Relaxed surfaces of TbNi2P2 (I4/mmm)

Miller indices refer to the conventional cell with roughly a = 3.9 Å, c = 9.4 Å. A slab's termination, or an adsorbate's site, needn't be the most stable one. Unless it was free, the lattice is the bulk crystal's, which may come from another functional.

A (103) slab (6 Ni, 6 P and 3 Tb atoms), relaxed in RPBE:
15
Lattice="3.9216 0 0 -1.9608 7.5526 0 0 0 21.529" pbc="T T F"
Ni 1.962 1.361 8.02
P 0.001 6.621 7.972
Tb 1.961 4.517 8.344
P 0.001 2.305 8.366
Ni 1.962 7.483 8.825
Ni 0 6.018 10.205
P 0 3.695 10.45
Tb 1.961 1.444 10.765
P 1.96 6.745 11.079
Ni 1.961 4.422 11.324
Ni -0.001 2.957 12.704
P -0.001 0.583 13.163
Tb 0 5.923 13.185
Ni 1.96 1.526 13.509
P 1.96 3.819 13.557

A (103) slab with C added as an adsorbate (1 C, 12 Ni, 12 P and 6 Tb atoms), relaxed in RPBE with the first 16 atoms held:
31
Lattice="1.9608 7.5526 0 -7.8433 0 0 0 0 21.529" pbc="T T F"
P -3.921 6.621 6.722
P 0.001 6.621 6.722
Ni -5.882 1.361 6.77
Ni -1.96 1.361 6.77
P -3.921 2.305 7.116
P 0.001 2.305 7.116
Tb -5.882 4.517 7.094
Tb -1.961 4.517 7.094
Ni -5.882 7.483 7.575
Ni -1.96 7.483 7.575
Ni -3.922 6.018 8.955
Ni 0 6.018 8.955
P -3.921 3.695 9.2
P 0 3.695 9.2
Tb -5.882 1.444 9.515
Tb -1.961 1.444 9.515
P -1.962 6.743 9.832
P -5.873 6.737 9.856
Ni -1.964 4.415 10.1
Ni -5.877 4.394 10.181
Ni -3.897 3.034 11.449
Ni 0.044 2.983 11.41
P -3.905 0.576 11.91
Tb 0.011 5.945 11.92
P 0.045 0.597 11.969
C -6.081 3.683 11.983
Tb -3.887 5.943 11.96
Ni -1.934 1.551 12.22
Ni -5.841 1.614 12.327
P -1.885 3.822 12.344
P -5.092 3.594 13.411

A (103) slab with C added as an adsorbate (1 C, 12 Ni, 12 P and 6 Tb atoms), relaxed in RPBE with the first 16 atoms held:
31
Lattice="1.9608 7.5526 0 -7.8433 0 0 0 0 21.529" pbc="T T F"
P -3.921 6.621 6.722
P 0.001 6.621 6.722
Ni -5.882 1.361 6.77
Ni -1.96 1.361 6.77
P -3.921 2.305 7.116
P 0.001 2.305 7.116
Tb -5.882 4.517 7.094
Tb -1.961 4.517 7.094
Ni -5.882 7.483 7.575
Ni -1.96 7.483 7.575
Ni -3.922 6.018 8.955
Ni 0 6.018 8.955
P -3.921 3.695 9.2
P 0 3.695 9.2
Tb -5.882 1.444 9.515
Tb -1.961 1.444 9.515
P -1.96 6.732 9.847
P -5.884 6.753 9.832
Ni -5.881 4.412 10.075
Ni -1.962 4.436 10.092
Ni -3.901 2.94 11.386
Ni -0.017 2.961 11.379
P -0.014 0.665 11.782
P -3.903 0.59 11.912
Tb -3.961 5.955 12.067
Tb 0.048 5.959 12.075
Ni -5.878 1.509 12.262
Ni -1.96 1.571 12.274
P -5.873 3.705 12.299
P -1.963 3.856 12.326
C -5.882 5.1 13.245

A (103) slab (12 Ni, 12 P and 6 Tb atoms), relaxed in RPBE with the first 16 atoms held:
30
Lattice="1.9608 7.5526 0 -7.8433 0 0 0 0 21.529" pbc="T T F"
P -3.921 6.621 6.722
P 0.001 6.621 6.722
Ni -5.882 1.361 6.77
Ni -1.96 1.361 6.77
P -3.921 2.305 7.116
P 0.001 2.305 7.116
Tb -5.882 4.517 7.094
Tb -1.961 4.517 7.094
Ni -5.882 7.483 7.575
Ni -1.96 7.483 7.575
Ni -3.922 6.018 8.955
Ni 0 6.018 8.955
P -3.921 3.695 9.2
P 0 3.695 9.2
Tb -5.882 1.444 9.515
Tb -1.961 1.444 9.515
P -5.882 6.742 9.832
P -1.961 6.743 9.831
Ni -5.883 4.417 10.08
Ni -1.961 4.417 10.079
Ni -3.922 2.959 11.461
Ni 0 2.958 11.461
P -3.923 0.581 11.918
P -0.001 0.579 11.919
Tb -3.921 5.925 11.935
Tb -0.001 5.925 11.936
Ni -5.883 1.52 12.254
Ni -1.962 1.519 12.254
P -5.883 3.815 12.315
P -1.961 3.814 12.315

A (103) slab with O added as an adsorbate (12 Ni, 1 O, 12 P and 6 Tb atoms), relaxed in RPBE with the first 16 atoms held:
31
Lattice="1.9608 7.5526 0 -7.8433 0 0 0 0 21.529" pbc="T T F"
P -3.921 6.621 6.722
P 0.001 6.621 6.722
Ni -5.882 1.361 6.77
Ni -1.96 1.361 6.77
P -3.921 2.305 7.116
P 0.001 2.305 7.116
Tb -5.882 4.517 7.094
Tb -1.961 4.517 7.094
Ni -5.882 7.483 7.575
Ni -1.96 7.483 7.575
Ni -3.922 6.018 8.955
Ni 0 6.018 8.955
P -3.921 3.695 9.2
P 0 3.695 9.2
Tb -5.882 1.444 9.515
Tb -1.961 1.444 9.515
P -1.962 6.741 9.832
P -5.882 6.736 9.853
Ni -5.882 4.411 10.098
Ni -1.96 4.455 10.089
Ni -3.931 2.953 11.447
Ni 0.007 2.967 11.446
P -0.013 0.646 11.827
P -3.913 0.558 11.922
Tb -3.976 5.923 12.016
Tb 0.057 5.935 12.024
P -5.881 3.683 12.234
Ni -5.877 1.479 12.314
Ni -1.972 1.555 12.256
P -1.963 3.861 12.329
O -5.883 5.033 13.198

A (103) slab with H added as an adsorbate (1 H, 12 Ni, 12 P and 6 Tb atoms), relaxed in RPBE with the first 16 atoms held:
31
Lattice="1.9608 7.5526 0 -7.8433 0 0 0 0 21.529" pbc="T T F"
P -3.921 6.621 6.722
P 0.001 6.621 6.722
Ni -5.882 1.361 6.77
Ni -1.96 1.361 6.77
P -3.921 2.305 7.116
P 0.001 2.305 7.116
Tb -5.882 4.517 7.094
Tb -1.961 4.517 7.094
Ni -5.882 7.483 7.575
Ni -1.96 7.483 7.575
Ni -3.922 6.018 8.955
Ni 0 6.018 8.955
P -3.921 3.695 9.2
P 0 3.695 9.2
Tb -5.882 1.444 9.515
Tb -1.961 1.444 9.515
P -1.961 6.741 9.82
P -5.881 6.759 9.805
Ni -5.874 4.419 10.086
Ni -1.967 4.428 10.097
Ni -3.924 3.032 11.45
Ni -0.006 3.063 11.512
P -3.922 0.679 11.822
Tb -3.986 6.053 11.948
Tb 0.062 6.058 11.938
Ni -5.867 1.631 12.297
Ni -1.982 1.646 12.3
P -5.886 3.905 12.323
P -1.963 3.935 12.337
P -0.006 0.727 12.779
H -0.001 1.015 14.2

A (103) slab with H added as an adsorbate (1 H, 12 Ni, 12 P and 6 Tb atoms), relaxed in RPBE with the first 16 atoms held:
31
Lattice="1.9608 7.5526 0 -7.8433 0 0 0 0 21.529" pbc="T T F"
P -3.921 6.621 6.722
P 0.001 6.621 6.722
Ni -5.882 1.361 6.77
Ni -1.96 1.361 6.77
P -3.921 2.305 7.116
P 0.001 2.305 7.116
Tb -5.882 4.517 7.094
Tb -1.961 4.517 7.094
Ni -5.882 7.483 7.575
Ni -1.96 7.483 7.575
Ni -3.922 6.018 8.955
Ni 0 6.018 8.955
P -3.921 3.695 9.2
P 0 3.695 9.2
Tb -5.882 1.444 9.515
Tb -1.961 1.444 9.515
P -5.882 6.745 9.811
P -1.962 6.758 9.828
Ni -5.881 4.414 10.073
Ni -1.961 4.453 10.104
Ni -3.932 2.931 11.462
Ni 0.009 2.926 11.462
P -3.935 0.54 11.911
P 0.011 0.559 11.922
Tb -3.959 5.935 11.902
Tb 0.041 5.924 11.899
P -1.961 3.681 12.233
Ni -1.967 1.44 12.277
Ni -5.879 1.508 12.255
P -5.883 3.811 12.326
H -1.957 4.751 13.286

A (103) slab with H added as an adsorbate (1 H, 12 Ni, 12 P and 6 Tb atoms), relaxed in RPBE with the first 16 atoms held:
31
Lattice="1.9608 7.5526 0 -7.8433 0 0 0 0 21.529" pbc="T T F"
P -3.921 6.621 6.722
P 0.001 6.621 6.722
Ni -5.882 1.361 6.77
Ni -1.96 1.361 6.77
P -3.921 2.305 7.116
P 0.001 2.305 7.116
Tb -5.882 4.517 7.094
Tb -1.961 4.517 7.094
Ni -5.882 7.483 7.575
Ni -1.96 7.483 7.575
Ni -3.922 6.018 8.955
Ni 0 6.018 8.955
P -3.921 3.695 9.2
P 0 3.695 9.2
Tb -5.882 1.444 9.515
Tb -1.961 1.444 9.515
P -1.959 6.742 9.816
P -5.885 6.752 9.815
Ni -5.882 4.443 10.063
Ni -1.96 4.421 10.088
Ni -3.898 2.917 11.437
Ni -0.023 2.93 11.453
P -3.947 0.601 11.779
P 0.023 0.609 11.769
Tb -3.919 5.897 11.923
Tb -0.002 5.952 11.997
Ni -5.883 1.53 12.248
P -5.885 3.813 12.288
P -1.962 3.761 12.323
Ni -1.962 1.387 12.482
H -1.962 0.222 13.535

A (103) slab with CH3 added as an adsorbate (1 C, 3 H, 12 Ni, 12 P and 6 Tb atoms), relaxed in RPBE with the first 16 atoms held:
34
Lattice="1.9608 7.5526 0 -7.8433 0 0 0 0 21.529" pbc="T T F"
P -3.921 6.621 6.722
P 0.001 6.621 6.722
Ni -5.882 1.361 6.77
Ni -1.96 1.361 6.77
P -3.921 2.305 7.116
P 0.001 2.305 7.116
Tb -5.882 4.517 7.094
Tb -1.961 4.517 7.094
Ni -5.882 7.483 7.575
Ni -1.96 7.483 7.575
Ni -3.922 6.018 8.955
Ni 0 6.018 8.955
P -3.921 3.695 9.2
P 0 3.695 9.2
Tb -5.882 1.444 9.515
Tb -1.961 1.444 9.515
P -5.883 6.738 9.823
P -1.957 6.786 9.821
Ni -5.915 4.452 10.062
Ni -1.922 4.464 10.058
Ni -0.009 2.929 11.399
P -0.013 0.566 11.819
Tb -3.872 5.929 11.907
Tb -0.061 5.931 11.939
P -5.885 3.823 12.286
P -1.981 3.785 12.272
Ni -5.951 1.469 12.395
Ni -1.926 1.458 12.39
Ni -3.939 2.851 12.431
P -3.941 0.633 13.046
C -3.938 0.563 14.951
H -2.954 0.854 15.341
H -2.197 7.091 15.285
H -4.695 1.24 15.367

A (103) slab with CH3 added as an adsorbate (1 C, 3 H, 12 Ni, 12 P and 6 Tb atoms), relaxed in RPBE with the first 16 atoms held:
34
Lattice="1.9608 7.5526 0 -7.8433 0 0 0 0 21.529" pbc="T T F"
P -3.921 6.621 6.722
P 0.001 6.621 6.722
Ni -5.882 1.361 6.77
Ni -1.96 1.361 6.77
P -3.921 2.305 7.116
P 0.001 2.305 7.116
Tb -5.882 4.517 7.094
Tb -1.961 4.517 7.094
Ni -5.882 7.483 7.575
Ni -1.96 7.483 7.575
Ni -3.922 6.018 8.955
Ni 0 6.018 8.955
P -3.921 3.695 9.2
P 0 3.695 9.2
Tb -5.882 1.444 9.515
Tb -1.961 1.444 9.515
P -5.886 6.749 9.817
P -1.957 6.738 9.816
Ni -5.883 4.445 10.067
Ni -1.959 4.421 10.094
Ni -3.894 2.909 11.432
Ni -0.028 2.926 11.455
P 0.018 0.614 11.743
P -3.944 0.605 11.756
Tb -3.918 5.892 11.911
Tb -0.003 5.959 12.04
Ni -5.884 1.524 12.247
P -1.964 3.747 12.321
P -5.884 3.807 12.29
Ni -1.962 1.347 12.542
C -1.961 0.079 14.177
H -0.893 7.008 14.383
H 0.912 7.046 14.401
H -1.988 0.891 14.919

A (103) slab with N added as an adsorbate (1 N, 12 Ni, 12 P and 6 Tb atoms), relaxed in RPBE with the first 16 atoms held:
31
Lattice="1.9608 7.5526 0 -7.8433 0 0 0 0 21.529" pbc="T T F"
P -3.921 6.621 6.722
P 0.001 6.621 6.722
Ni -5.882 1.361 6.77
Ni -1.96 1.361 6.77
P -3.921 2.305 7.116
P 0.001 2.305 7.116
Tb -5.882 4.517 7.094
Tb -1.961 4.517 7.094
Ni -5.882 7.483 7.575
Ni -1.96 7.483 7.575
Ni -3.922 6.018 8.955
Ni 0 6.018 8.955
P -3.921 3.695 9.2
P 0 3.695 9.2
Tb -5.882 1.444 9.515
Tb -1.961 1.444 9.515
P -5.884 6.736 9.849
P -1.961 6.742 9.846
Ni -5.882 4.446 10.1
Ni -1.958 4.403 10.083
Ni -3.921 2.983 11.417
Ni -0.007 2.963 11.418
P -3.935 0.677 11.804
P 0.008 0.593 11.907
Tb -3.834 5.946 12.091
Tb -0.086 5.939 12.082
Ni -1.959 1.52 12.295
Ni -5.89 1.578 12.263
P -1.958 3.724 12.272
P -5.888 3.872 12.335
N -1.964 5.079 13.194
